Relaxed point defects in Sc3In2Cu5O10 (C2221)

Each is one defect in a periodic cell, named by the atoms that it adds and removes. Nearby atoms may have rearranged, and its site needn't be the most stable one. Unless it was free, the lattice is the bulk crystal's, which may come from another functional.

Cu in place of one O atom (Cu31In12O59Sc18, charge -3), relaxed in r2SCAN:
120
Lattice="0 0 11.4432 -8.4624 -8.1329 0 8.4624 -8.1329 0" pbc="T T T"
Cu 4.598 -11.444 0.045
Cu -3.645 -9.746 0.044
Cu -1.019 -8.12 0.042
Cu 4.782 -8.126 0.047
Cu -3.826 -6.484 0.033
Cu -0.836 -4.883 0.049
Cu 4.681 -4.881 0.036
Cu -0.993 -1.612 0.043
Cu 1.919 -10.788 0.114
Cu -6.645 -7.116 0.125
Cu 1.897 -6.412 0.057
Cu 1.882 -3.39 0.061
Cu 2.642 -13.023 0.863
O -0.962 -14.729 1.787
O 5.073 -11.37 1.823
O -0.953 -11.303 1.788
O 1.81 -9.516 1.755
O -6.65 -8.384 1.758
O -3.397 -6.522 1.814
O -3.723 -9.712 1.865
O -0.921 -8.157 1.858
O 4.738 -8.185 1.867
O 1.987 -6.46 1.876
O -0.827 -4.881 1.87
O 4.697 -4.88 1.863
O 1.988 -3.304 1.877
O -0.926 -1.601 1.86
Sc 0.128 -13.023 2.486
In 2.88 -11.431 2.734
In -5.593 -6.465 2.743
Sc 0.084 -9.755 2.822
Sc -5.621 -9.72 2.827
Sc 2.84 -8.175 2.825
Sc -8.383 -8.138 2.821
In -2.767 -11.363 2.921
Sc 5.702 -9.779 2.931
Sc -2.758 -8.112 2.923
In 0.072 -6.534 2.909
In 5.69 -6.531 2.924
Sc -2.728 -4.881 2.911
In 0.073 -3.225 2.903
Sc 2.887 -4.885 2.955
O 0.877 -14.598 3.783
O -1.712 -13.013 3.824
O 0.887 -11.436 3.767
O -4.686 -11.37 3.944
O 3.782 -9.785 3.868
O -1.799 -9.703 3.943
O 6.663 -8.186 3.944
O -4.674 -8.109 3.858
O 1.016 -8.174 3.958
O -1.814 -6.516 3.968
O 3.769 -6.529 3.951
O -4.473 -4.881 3.989
O 1.034 -4.88 3.976
O -1.809 -3.245 3.962
O 1.015 -1.585 3.955
Cu 0.839 -14.756 5.595
Cu -1.852 -13.012 5.642
Cu 0.876 -11.31 5.581
Cu 3.691 -9.737 5.704
Cu -4.676 -8.12 5.692
Cu -4.734 -11.316 5.762
Cu -1.896 -9.696 5.758
Cu 0.999 -8.129 5.781
Cu 6.641 -8.143 5.759
Cu 3.688 -6.622 5.771
Cu -1.877 -6.533 5.78
Cu -4.529 -4.882 5.778
Cu 0.939 -4.878 5.784
Cu -1.836 -3.259 5.77
Cu 0.919 -1.577 5.777
O 0.88 -14.797 7.424
O 0.896 -11.276 7.408
O -2.08 -13.009 7.458
O 3.656 -9.735 7.549
O -4.715 -8.111 7.536
O -4.753 -11.34 7.588
O -1.973 -9.737 7.58
O 0.926 -8.071 7.616
O 6.549 -8.108 7.581
O 3.704 -6.58 7.601
O -1.878 -6.54 7.608
O -4.724 -4.872 7.581
O 0.85 -4.875 7.603
O -1.868 -3.26 7.593
O 0.854 -1.638 7.61
In -0.095 -13.023 8.245
Sc -2.885 -11.364 8.596
Sc 2.737 -11.387 8.62
In -0.029 -9.751 8.638
In 5.581 -9.755 8.584
Sc -2.876 -8.12 8.595
Sc -5.72 -6.502 8.574
Sc -0.034 -6.505 8.647
Sc 5.576 -6.52 8.594
In -2.864 -4.889 8.646
In 2.783 -4.891 8.601
Sc -0.037 -3.24 8.644
In -5.706 -9.698 8.697
Sc 2.756 -8.185 8.707
Sc 8.432 -8.124 8.658
O 1.739 -13.022 9.279
O -1.026 -14.631 9.537
O -1.028 -11.432 9.548
O 4.616 -11.374 9.638
O -3.853 -6.554 9.631
O 4.705 -4.874 9.642
O 1.868 -9.795 9.698
O -3.749 -9.748 9.659
O -1.016 -8.093 9.658
O 4.649 -8.098 9.664
O -6.666 -8.035 9.679
O 1.824 -6.532 9.679
O -0.936 -4.878 9.67
O 1.817 -3.266 9.684
O -0.961 -1.625 9.659
Cu 0.835 -13.008 11.051
Cu -0.933 -14.672 11.391
Cu -0.965 -11.39 11.399

Cu in place of one O atom (Cu31In12O59Sc18, charge -2, atomic moments summing to 0.8 μB), relaxed in r2SCAN:
120
Lattice="0 0 11.4432 -8.4624 -8.1329 0 8.4624 -8.1329 0" pbc="T T T"
Cu -1.055 -14.692 0.036
Cu 4.627 -11.391 0.045
Cu -1.032 -8.031 0.036
Cu 1.896 -6.45 0.045
Cu 4.673 -4.999 0.032
Cu -0.872 -4.922 0.039
Cu 1.902 -3.205 0.041
Cu -0.89 -1.545 0.041
Cu -0.17 -11.992 0.059
Cu 1.89 -9.981 0.057
Cu 4.718 -8.064 0.052
Cu 2.055 -12.373 0.921
O -3.536 -6.443 1.743
O -0.964 -11.27 1.787
O 4.938 -11.312 1.831
O -3.806 -9.633 1.801
O 1.777 -9.487 1.835
O -6.682 -8.253 1.77
O 4.651 -4.855 1.847
O -1.03 -14.648 1.881
O -0.979 -8.09 1.855
O 4.668 -8.115 1.879
O 1.931 -6.419 1.867
O -0.888 -4.828 1.855
O 1.937 -3.194 1.861
O -0.945 -1.517 1.861
In -5.685 -6.296 2.431
Sc -0.026 -12.928 2.717
In -2.82 -11.297 2.815
Sc -0.031 -9.712 2.839
Sc 0.014 -16.171 2.896
Sc 5.66 -9.713 2.877
Sc -5.638 -9.647 2.885
Sc 2.793 -8.084 2.886
Sc -2.849 -8.041 2.886
In 0.016 -6.477 2.915
Sc -2.781 -4.822 2.872
Sc 2.823 -4.807 2.899
In 0.025 -3.169 2.89
In 2.825 -11.353 2.995
In 5.613 -6.466 2.977
O 0.897 -14.518 3.806
O -4.754 -7.982 3.765
O -1.833 -12.926 3.911
O -4.722 -11.305 3.897
O 0.772 -11.323 3.929
O 3.782 -9.673 3.928
O -1.906 -9.636 3.921
O 6.606 -8.145 3.949
O -1.896 -6.454 3.935
O -4.546 -4.902 3.917
O -1.875 -3.193 3.938
O 0.969 -1.515 3.937
O 0.951 -8.119 3.962
O 3.692 -6.442 3.958
O 0.988 -4.815 3.961
Cu 0.892 -14.647 5.635
Cu -4.698 -8.004 5.591
Cu -1.826 -12.927 5.749
Cu -4.666 -11.386 5.712
Cu 0.757 -11.338 5.744
Cu -1.871 -9.748 5.747
Cu -4.53 -5.009 5.703
Cu 0.899 -1.572 5.75
Cu 3.775 -9.655 5.759
Cu 6.586 -8.199 5.758
Cu 0.98 -8.133 5.783
Cu 3.687 -6.583 5.773
Cu -1.927 -6.5 5.754
Cu 0.951 -4.871 5.779
Cu -1.852 -3.247 5.758
O -4.648 -8.165 7.426
O 0.895 -14.741 7.471
O -4.651 -11.448 7.541
O -4.653 -4.907 7.503
O -1.93 -13.052 7.575
O 0.924 -11.405 7.559
O -1.907 -9.817 7.575
O 3.725 -9.786 7.58
O 6.566 -8.165 7.573
O 0.956 -8.147 7.618
O -1.836 -6.569 7.574
O 3.75 -6.609 7.595
O 0.898 -4.91 7.6
O -1.845 -3.287 7.59
O 0.878 -1.69 7.563
Sc -5.639 -6.55 8.403
In -5.631 -9.789 8.518
Sc -2.818 -8.181 8.533
In -0.014 -13.054 8.639
Sc 2.806 -11.471 8.552
In 5.626 -9.797 8.646
Sc 5.626 -6.552 8.577
Sc 0.001 -6.55 8.614
In -2.816 -4.933 8.638
In 2.823 -4.925 8.614
Sc -0.002 -3.283 8.64
Sc -0.018 -0.036 8.556
Sc -2.788 -11.425 8.665
In -0.016 -9.809 8.69
Sc 2.809 -8.204 8.658
O 2.009 -13.143 9.426
O -6.589 -8.134 9.546
O -1.012 -14.777 9.616
O 1.941 -9.853 9.646
O -3.744 -9.772 9.595
O -0.988 -8.113 9.648
O -3.814 -6.629 9.554
O 4.738 -4.937 9.648
O -1.005 -11.419 9.717
O 4.635 -11.439 9.658
O 4.675 -8.127 9.665
O 1.855 -6.578 9.662
O -0.892 -4.92 9.659
O 1.87 -3.267 9.652
O -0.893 -1.653 9.656
Cu 1.235 -13.985 11.094
Cu -3.818 -9.625 11.416
Cu -6.651 -8.245 11.386
Cu -3.641 -6.618 11.378

Cu in place of one Sc atom (Cu31In12O60Sc17, charge -2), loosely relaxed in r2SCAN:
120
Lattice="0 0 11.4432 -8.4624 -8.1329 0 8.4624 -8.1329 0" pbc="T T T"
Cu 1.972 -13.018 0.005
Cu 4.68 -11.389 0.041
Cu -3.715 -9.716 0.007
Cu -0.98 -8.129 0.013
Cu -3.752 -6.558 0.03
Cu 1.867 -3.248 0.009
Cu -0.902 -1.566 0.004
O -0.964 -14.767 1.76
O 1.895 -13.012 1.813
O -0.957 -11.27 1.772
O -3.788 -9.716 1.83
O 1.867 -9.693 1.801
O -6.594 -8.194 1.803
O -0.966 -8.15 1.833
O 4.673 -8.174 1.816
O -3.722 -6.507 1.85
O 1.923 -6.5 1.805
O -0.974 -4.881 1.81
O 4.646 -4.88 1.778
O 1.919 -3.258 1.823
O -0.963 -1.604 1.825
O 4.736 -11.387 1.857
In 5.689 -6.494 2.841
Sc 2.835 -4.882 2.843
Sc 0.002 -16.187 2.857
Cu 0.005 -13.011 2.875
In -2.771 -11.399 2.851
In 2.774 -11.397 2.872
Sc 0.002 -9.832 2.864
Sc -5.646 -9.747 2.861
Sc 5.648 -9.747 2.852
Sc -2.817 -8.143 2.861
Sc 2.818 -8.144 2.854
In -5.69 -6.493 2.875
In 0 -6.524 2.858
Sc -2.836 -4.883 2.875
In 0 -3.232 2.858
O -1.894 -13.019 3.909
O -4.736 -11.387 3.863
O -1.867 -9.692 3.92
O 3.793 -9.714 3.888
O -4.674 -8.173 3.894
O 6.596 -8.196 3.908
O 0.968 -8.147 3.887
O -1.923 -6.501 3.911
O 3.721 -6.509 3.864
O -4.645 -4.883 3.944
O 0.973 -4.882 3.908
O -1.919 -3.259 3.893
O 0.965 -1.604 3.887
O 0.956 -14.753 3.961
O 0.972 -11.25 3.967
Cu -1.968 -13.02 5.718
Cu -4.677 -11.391 5.68
Cu -1.922 -9.696 5.735
Cu 3.714 -9.721 5.71
Cu -4.669 -8.131 5.718
Cu 0.987 -8.129 5.707
Cu 6.626 -8.139 5.72
Cu -1.917 -6.568 5.733
Cu 3.748 -6.56 5.683
Cu 0.955 -4.887 5.732
Cu -1.866 -3.25 5.707
Cu 0.904 -1.571 5.707
Cu 0.978 -14.767 5.76
Cu 1.016 -11.3 5.758
Cu -4.682 -4.886 5.763
O -1.922 -13.009 7.545
O -4.677 -11.381 7.514
O 3.721 -9.771 7.544
O 0.958 -8.088 7.54
O 6.603 -8.108 7.545
O 3.779 -6.555 7.516
O -1.85 -3.257 7.537
O 0.895 -1.634 7.54
O 0.976 -14.683 7.584
O 0.981 -11.383 7.58
O -1.928 -9.749 7.559
O -4.672 -8.088 7.551
O -1.861 -6.551 7.562
O -4.733 -4.881 7.585
O 0.897 -4.881 7.553
In 0.002 -13.027 8.588
Sc -2.823 -11.387 8.565
Sc 2.826 -11.389 8.607
In 5.642 -9.75 8.587
In -5.64 -9.749 8.569
In 0 -9.742 8.587
Sc -2.823 -8.137 8.599
Sc 2.825 -8.137 8.559
Sc -5.638 -6.506 8.604
Sc 0.001 -6.509 8.581
Sc 5.642 -6.507 8.551
In -2.82 -4.894 8.6
In 2.823 -4.895 8.562
Sc 0.002 -3.249 8.58
Sc -0.001 -0.002 8.578
O -0.976 -14.687 9.582
O 1.928 -13.015 9.621
O -0.982 -11.383 9.6
O -3.722 -9.766 9.617
O 1.934 -9.746 9.606
O -6.601 -8.107 9.607
O -0.958 -8.087 9.625
O 4.676 -8.089 9.601
O -3.776 -6.555 9.641
O 1.862 -6.553 9.598
O -0.895 -4.879 9.608
O 4.736 -4.884 9.58
O 1.854 -3.256 9.621
O -0.892 -1.633 9.615
O 4.682 -11.38 9.65
Cu -0.982 -14.771 11.407
Cu -1.017 -11.304 11.424
Cu 1.923 -9.693 11.43
Cu -6.621 -8.137 11.431
Cu 4.673 -8.127 11.434
Cu 1.918 -6.567 11.426
Cu -0.953 -4.884 11.429
Cu 4.683 -4.887 11.402

Cu in place of one Sc atom (Cu31In12O60Sc17, charge -1, atomic moments summing to 1 μB), loosely relaxed in r2SCAN:
120
Lattice="0 0 11.4432 -8.4624 -8.1329 0 8.4624 -8.1329 0" pbc="T T T"
Cu 1.826 -13.008 0.045
Cu 4.687 -11.385 0.046
Cu -3.731 -9.701 0.007
Cu 1.921 -9.696 0.038
Cu -0.992 -8.136 0.047
Cu -3.743 -6.558 0.042
Cu 1.867 -3.245 -0.001
Cu -0.888 -11.45 0.053
O -0.984 -14.809 1.708
O -3.758 -9.721 1.831
O -6.587 -8.173 1.793
O 4.654 -8.19 1.793
O 1.924 -6.5 1.814
O -0.982 -4.891 1.815
O 4.67 -4.871 1.773
O 1.926 -3.254 1.816
O -0.969 -1.618 1.788
O 1.784 -12.98 1.869
O -0.834 -11.424 1.87
O 4.707 -11.405 1.864
O 1.862 -9.691 1.85
O -0.97 -8.174 1.865
O -3.745 -6.505 1.863
Sc -0.016 -16.226 2.793
In -2.76 -11.405 2.846
Sc -5.635 -9.754 2.843
Sc 5.637 -9.756 2.835
In 5.679 -6.513 2.8
Sc 2.839 -4.879 2.834
In -0.001 -3.236 2.847
Cu 0.003 -13.014 2.862
In 2.786 -11.377 2.916
Sc 0.017 -9.795 2.92
Sc -2.825 -8.134 2.887
Sc 2.826 -8.13 2.874
In -5.701 -6.488 2.878
In 0.002 -6.518 2.868
Sc -2.836 -4.887 2.887
O 0.832 -14.605 3.855
O -1.78 -13.048 3.852
O -4.712 -11.389 3.859
O -1.871 -9.717 3.929
O 3.809 -9.694 3.918
O -4.703 -8.165 3.899
O 6.6 -8.198 3.863
O 0.971 -8.135 3.921
O -1.925 -6.504 3.924
O 3.752 -6.49 3.859
O -4.668 -4.891 3.947
O 0.982 -4.871 3.902
O -1.92 -3.255 3.882
O 0.968 -1.579 3.855
O 0.989 -11.208 4.005
Cu 0.856 -14.622 5.675
Cu -1.819 -13.038 5.676
Cu -4.682 -11.38 5.677
Cu 3.73 -9.703 5.747
Cu -4.651 -8.133 5.723
Cu 0.985 -8.135 5.749
Cu 6.622 -8.141 5.675
Cu -1.912 -6.56 5.749
Cu 3.74 -6.555 5.679
Cu 0.957 -4.884 5.726
Cu -1.868 -3.247 5.699
Cu 0.917 -1.574 5.673
Cu 1.012 -11.303 5.79
Cu -1.91 -9.709 5.755
Cu -4.699 -4.882 5.77
O 0.979 -14.664 7.513
O -1.912 -12.996 7.51
O -4.667 -11.384 7.51
O 6.599 -8.11 7.501
O 3.768 -6.556 7.51
O 0.895 -4.888 7.547
O -1.855 -3.263 7.528
O 0.905 -1.639 7.504
O 0.982 -11.378 7.609
O -1.911 -9.754 7.582
O 3.709 -9.78 7.574
O -4.667 -8.087 7.552
O 0.95 -8.105 7.576
O -1.863 -6.555 7.576
O -4.746 -4.871 7.596
Sc 5.643 -6.508 8.511
Sc 0.003 -0.002 8.514
In 0.001 -13.026 8.583
Sc -2.815 -11.387 8.573
In -5.64 -9.751 8.56
In -0.002 -9.75 8.646
In 5.643 -9.751 8.573
Sc -2.823 -8.138 8.612
Sc 2.822 -8.138 8.575
Sc -5.643 -6.507 8.595
Sc 0.001 -6.51 8.595
In -2.821 -4.893 8.605
In 2.821 -4.894 8.559
Sc 0.002 -3.25 8.565
Sc 2.823 -11.385 8.65
O -0.972 -14.693 9.543
O -3.727 -9.77 9.622
O -6.619 -8.101 9.581
O 4.691 -8.08 9.579
O 1.866 -6.546 9.607
O -0.893 -4.873 9.613
O 4.748 -4.894 9.567
O 1.852 -3.252 9.614
O -0.885 -1.617 9.575
O 1.916 -13.033 9.653
O -0.983 -11.406 9.661
O 4.691 -11.38 9.661
O 1.935 -9.741 9.656
O -0.965 -8.087 9.658
O -3.786 -6.554 9.65
Cu -0.976 -14.761 11.363
Cu -6.628 -8.132 11.409
Cu 4.654 -8.137 11.407
Cu 1.912 -6.561 11.433
Cu -0.958 -4.885 11.433
Cu 4.704 -4.898 11.393
Cu -0.91 -1.571 11.403

Sc in place of one O atom (Cu30In12O59Sc19, charge +1), loosely relaxed in r2SCAN:
120
Lattice="0 0 11.4432 -8.4624 -8.1329 0 8.4624 -8.1329 0" pbc="T T T"
Cu 4.727 -11.356 0.034
Cu 1.933 -9.666 0.016
Cu -0.987 -8.134 0.043
Cu 1.907 -6.574 0.043
Cu -0.969 -4.881 0.039
Cu -1.002 -1.622 0.046
Cu -3.774 -9.734 0.068
Cu 6.66 -6.568 0.122
Cu 1.937 -3.1 0.13
Cu -5.945 -8.397 0.412
O -0.132 -14.818 1.426
O 1.823 -13.058 1.484
O -0.898 -11.46 1.792
O 1.819 -9.781 1.836
O 4.451 -8.518 1.789
O -3.551 -6.573 1.809
O 4.433 -4.641 1.782
O 4.766 -11.482 1.851
O -3.76 -9.763 1.894
O -0.957 -8.244 1.862
O 1.905 -6.561 1.872
O -0.981 -4.913 1.86
O 1.892 -3.231 1.942
O -0.991 -1.62 1.872
In 5.524 -6.559 2.374
In -5.659 -6.741 2.537
Sc 0.028 -13.118 2.793
In 2.823 -11.484 2.816
In -2.792 -11.474 2.907
Sc -0.011 -9.843 2.866
Sc 5.585 -9.804 2.916
Sc -2.796 -8.183 2.935
Sc 2.797 -8.212 2.95
Sc 8.351 -8.146 2.94
In -0.012 -6.562 2.885
Sc -2.837 -4.959 2.938
Sc 2.793 -4.946 2.943
In -0.027 -3.258 2.912
Sc -5.549 -9.873 3.034
O 0.95 -14.702 3.841
O -1.809 -13.192 3.797
O 0.923 -11.53 3.835
O 6.552 -8.141 3.842
O 3.791 -6.569 3.84
O -4.786 -5.07 3.81
O -1.845 -9.815 3.936
O 0.91 -8.255 3.937
O -4.677 -8.211 3.934
O 0.995 -1.505 3.897
O -4.723 -11.451 4.011
O 3.73 -9.848 3.954
O -1.911 -6.565 3.963
O 0.924 -4.905 3.962
O -1.943 -3.302 3.952
Cu 1.021 -14.716 5.681
Cu -1.898 -13.217 5.655
Cu 1.02 -11.454 5.668
Cu 6.584 -7.947 5.684
Cu 3.887 -6.558 5.683
Cu -4.837 -5.011 5.668
Cu -4.748 -11.324 5.808
Cu 3.69 -9.801 5.76
Cu -1.896 -9.713 5.757
Cu 0.905 -8.167 5.758
Cu -4.777 -8.128 5.764
Cu -1.876 -6.572 5.78
Cu 0.872 -4.869 5.78
Cu -1.866 -3.253 5.762
Cu 1.024 -1.453 5.756
O 0.977 -14.676 7.541
O -1.933 -13.028 7.51
O 0.995 -11.357 7.509
O 3.816 -6.509 7.538
O -4.768 -4.852 7.522
O -4.719 -11.298 7.618
O 3.714 -9.755 7.573
O -1.932 -9.714 7.58
O -4.725 -8.086 7.611
O 0.942 -8.054 7.581
O 6.652 -7.995 7.557
O -1.854 -6.518 7.604
O 0.889 -4.824 7.611
O -1.824 -3.208 7.581
O 0.941 -1.541 7.617
In -0.013 -12.988 8.465
Sc -5.618 -6.466 8.533
Sc -0.001 -16.236 8.612
Sc -2.832 -11.355 8.557
Sc 2.826 -11.348 8.563
In 0 -9.721 8.6
In 5.656 -9.703 8.563
Sc -2.816 -8.104 8.624
Sc 2.82 -8.091 8.557
Sc 5.622 -6.467 8.628
In -2.823 -4.853 8.587
In 2.811 -4.844 8.609
In -5.66 -9.675 8.736
Sc 0.003 -6.472 8.652
Sc 0.012 -3.205 8.66
O -0.964 -11.385 9.589
O 4.67 -11.358 9.643
O 1.925 -9.731 9.628
O 4.671 -8.086 9.569
O -3.802 -6.505 9.615
O 1.885 -6.52 9.648
O 4.746 -4.827 9.573
O 1.859 -13.068 9.729
O -3.712 -9.723 9.68
O -0.967 -8.07 9.659
O -0.906 -4.834 9.657
O 1.849 -3.181 9.741
O -0.909 -1.567 9.656
O -0.735 -14.61 9.848
O -6.649 -7.875 9.91
Sc 0.989 -14.452 11.28
Cu 2.319 -12.038 11.353
Cu -0.955 -11.42 11.414
Cu 4.633 -8.25 11.408
Cu -3.647 -6.62 11.431
Cu 4.706 -4.788 11.405

Sc in place of one O atom (Cu30In12O59Sc19, charge +3), loosely relaxed in r2SCAN:
120
Lattice="0 0 11.4432 -8.4624 -8.1329 0 8.4624 -8.1329 0" pbc="T T T"
Cu -3.792 -9.752 0.016
Cu 4.63 -8.149 0.002
Cu 1.906 -6.57 -0.001
Cu 4.669 -4.881 0.038
Cu 1.89 -3.217 0.035
Cu -0.923 -1.567 0.007
Cu -0.807 -14.565 0.091
Cu -0.807 -11.483 0.121
Cu 1.493 -13.056 0.5
O 4.632 -11.588 1.499
O -3.827 -6.324 1.507
O -3.879 -9.724 1.83
O 1.732 -9.687 1.807
O -6.733 -8.218 1.809
O -1.028 -8.208 1.816
O 4.589 -8.18 1.819
O 1.874 -6.525 1.826
O -1.044 -4.882 1.769
O -1.036 -1.566 1.822
O -0.958 -14.601 1.908
O -0.959 -11.428 1.932
O 4.604 -4.883 1.853
O 1.866 -3.24 1.854
In 2.682 -11.459 2.631
In -5.786 -6.446 2.641
In -0.069 -6.521 2.818
In -0.07 -3.247 2.835
In -2.922 -11.368 2.896
Sc -0.075 -9.766 2.929
Sc 5.548 -9.753 2.86
Sc -5.731 -9.739 2.923
Sc 2.736 -8.159 2.91
Sc -2.914 -8.139 2.852
Sc 8.382 -8.129 2.921
In 5.541 -6.53 2.884
Sc -2.901 -4.888 2.866
Sc 2.736 -4.887 2.89
Sc -0.167 -13.02 3.111
O 3.694 -9.858 3.813
O -4.769 -8.04 3.818
O -2.032 -6.513 3.833
O -4.774 -4.885 3.818
O -2.036 -3.256 3.829
O 0.875 -14.621 3.928
O -4.827 -11.371 3.931
O 0.886 -11.421 3.922
O -1.971 -9.677 3.916
O 0.875 -8.168 3.913
O 6.491 -8.211 3.914
O 3.634 -6.535 3.931
O 0.873 -4.891 3.903
O 0.866 -1.588 3.922
O -1.999 -13.02 4.009
Cu -4.692 -11.38 5.748
Cu 3.755 -9.913 5.674
Cu 0.951 -8.11 5.732
Cu -4.673 -7.973 5.677
Cu -1.968 -6.622 5.669
Cu -4.817 -4.882 5.673
Cu 0.943 -4.891 5.73
Cu -1.945 -3.176 5.661
Cu 0.888 -1.588 5.744
Cu 1.037 -14.556 5.768
Cu -1.959 -13.016 5.834
Cu 1.068 -11.511 5.759
Cu -1.955 -9.666 5.754
Cu 6.57 -8.159 5.751
Cu 3.735 -6.555 5.759
O 3.795 -9.823 7.543
O -4.612 -8.029 7.546
O -1.823 -6.585 7.506
O -4.729 -4.872 7.538
O -1.822 -3.199 7.498
O 1.044 -14.595 7.624
O -1.853 -12.996 7.649
O 1.054 -11.463 7.617
O -4.599 -11.376 7.572
O -1.871 -9.772 7.585
O 0.999 -8.112 7.55
O 6.666 -8.045 7.575
O 3.853 -6.539 7.581
O 0.947 -4.869 7.554
O 0.94 -1.597 7.563
In -2.746 -4.889 8.41
Sc -2.751 -8.156 8.549
Sc 2.864 -8.129 8.54
Sc -2.768 -11.392 8.647
Sc 2.888 -11.372 8.613
In 0.061 -9.763 8.599
In -5.592 -9.734 8.562
In 5.703 -9.725 8.561
Sc -8.406 -8.116 8.588
Sc -5.582 -6.505 8.604
Sc 0.06 -6.501 8.575
Sc 5.693 -6.485 8.63
In 2.864 -4.882 8.609
Sc 0.06 -3.244 8.582
In 0.064 -13.02 8.703
O 1.994 -9.753 9.618
O -3.683 -9.728 9.643
O -6.54 -8.083 9.621
O -0.913 -8.091 9.623
O 4.714 -8.114 9.627
O 1.902 -6.565 9.613
O -0.888 -4.874 9.568
O 1.889 -3.23 9.647
O -0.854 -1.612 9.629
O -0.873 -14.668 9.707
O -0.871 -11.385 9.732
O 4.78 -4.872 9.668
O 4.7 -11.561 9.794
O -3.75 -6.38 9.774
O 2.267 -13.018 10.023
Sc -4.381 -4.896 11.266
Cu 5.246 -10.544 11.406
Cu 1.842 -9.638 11.431
Cu -6.688 -8.195 11.433
Cu -0.934 -8.191 11.441
Cu -3.226 -7.35 11.414
Cu -0.961 -4.878 11.39

Sc in place of one O atom (Cu30In12O59Sc19, charge +5), loosely relaxed in r2SCAN:
120
Lattice="0 0 11.4432 -8.4624 -8.1329 0 8.4624 -8.1329 0" pbc="T T T"
Cu -0.85 -14.656 0.038
Cu 1.913 -12.966 0.038
Cu -0.901 -11.355 0.044
Cu -3.735 -9.704 0.041
Cu 1.88 -9.697 0.034
Cu -0.984 -8.132 0.029
Cu 4.653 -8.149 0.03
Cu -3.884 -6.554 0.038
Cu 4.75 -11.29 0.051
Cu 6.596 -9.577 0.064
O -0.452 -1.458 1.455
O 1.952 -3.061 1.642
O 1.901 -6.478 1.787
O -0.936 -4.821 1.767
O 4.699 -4.838 1.793
O -0.866 -14.637 1.861
O 1.877 -13.024 1.857
O -0.853 -11.38 1.865
O 4.734 -11.32 1.857
O -3.796 -9.69 1.866
O 1.833 -9.681 1.853
O -0.979 -8.145 1.854
O 4.675 -8.148 1.852
O -3.759 -6.458 1.855
Sc 2.83 -4.897 2.817
Sc -2.762 -4.815 2.836
In 0.052 -3.176 2.796
Sc 0.001 -12.986 2.917
In -2.77 -11.366 2.866
In 2.782 -11.314 2.873
Sc -0.015 -9.726 2.925
Sc -2.8 -8.098 2.876
Sc 2.762 -8.081 2.873
In -0.016 -6.475 2.871
In 5.627 -6.482 2.859
Sc -5.51 -9.887 3.03
Sc 5.493 -9.738 2.987
Sc 8.342 -8.095 2.98
In -5.546 -6.364 3.07
O 0.999 -4.799 3.84
O -1.836 -3.136 3.826
O 1.031 -1.492 3.815
O 0.967 -14.713 3.893
O -1.844 -13.033 3.932
O -4.715 -11.459 3.928
O 0.897 -11.381 3.932
O -1.892 -9.689 3.928
O 3.731 -9.659 3.94
O 6.588 -8.197 3.913
O -4.752 -8.15 3.895
O 0.945 -8.116 3.915
O 3.696 -6.462 3.875
O -1.945 -6.436 3.899
O -4.583 -4.708 3.948
Cu 0.981 -8.13 5.744
Cu -1.949 -6.501 5.732
Cu 3.721 -6.539 5.709
Cu 0.996 -4.861 5.673
Cu -1.85 -3.136 5.675
Cu 0.999 -1.483 5.685
Cu 1.001 -14.838 5.76
Cu -1.876 -13.038 5.763
Cu -4.727 -11.445 5.759
Cu 0.966 -11.382 5.758
Cu -1.912 -9.703 5.762
Cu 3.722 -9.71 5.768
Cu 6.678 -8.205 5.762
Cu -4.797 -8.144 5.755
Cu -4.62 -4.712 5.766
O 3.816 -6.58 7.535
O 0.938 -4.903 7.498
O -1.861 -3.216 7.514
O 0.942 -1.601 7.541
O 1.009 -14.757 7.613
O -1.902 -13.037 7.584
O -4.699 -11.409 7.585
O 0.99 -11.415 7.585
O -1.942 -9.759 7.584
O 3.72 -9.768 7.587
O 6.644 -8.155 7.601
O -4.733 -8.104 7.596
O 0.962 -8.122 7.565
O -1.903 -6.549 7.561
O -4.695 -4.798 7.574
Sc -5.549 -6.392 8.42
Sc 0.008 -3.307 8.385
Sc -0.013 -6.537 8.548
In 0.009 -13.04 8.625
Sc -2.798 -11.392 8.602
Sc 2.813 -11.334 8.646
In -5.626 -9.769 8.607
In -0.005 -9.761 8.613
In 5.633 -9.763 8.605
Sc -2.817 -8.149 8.629
Sc 2.82 -8.136 8.571
Sc 5.649 -6.513 8.589
In -2.785 -4.886 8.637
In 2.823 -4.927 8.553
Sc -0.011 -0.02 8.597
O -0.969 -8.08 9.644
O 1.846 -6.536 9.597
O -0.845 -4.857 9.574
O 4.733 -4.9 9.615
O -0.933 -14.713 9.657
O 1.957 -13.052 9.657
O -0.965 -11.396 9.667
O 4.707 -11.388 9.681
O -3.74 -9.774 9.658
O 1.927 -9.74 9.66
O 4.692 -8.101 9.654
O -3.832 -6.549 9.652
O 1.719 -3.203 9.771
O -0.769 -1.726 9.793
O -6.823 -8.509 10.062
Cu -6.309 -7.141 11.21
Sc 0.775 -1.873 11.171
Cu 1.862 -6.489 11.41
Cu -0.844 -4.872 11.392
Cu 4.687 -4.87 11.42
Cu 2.352 -4.024 11.442
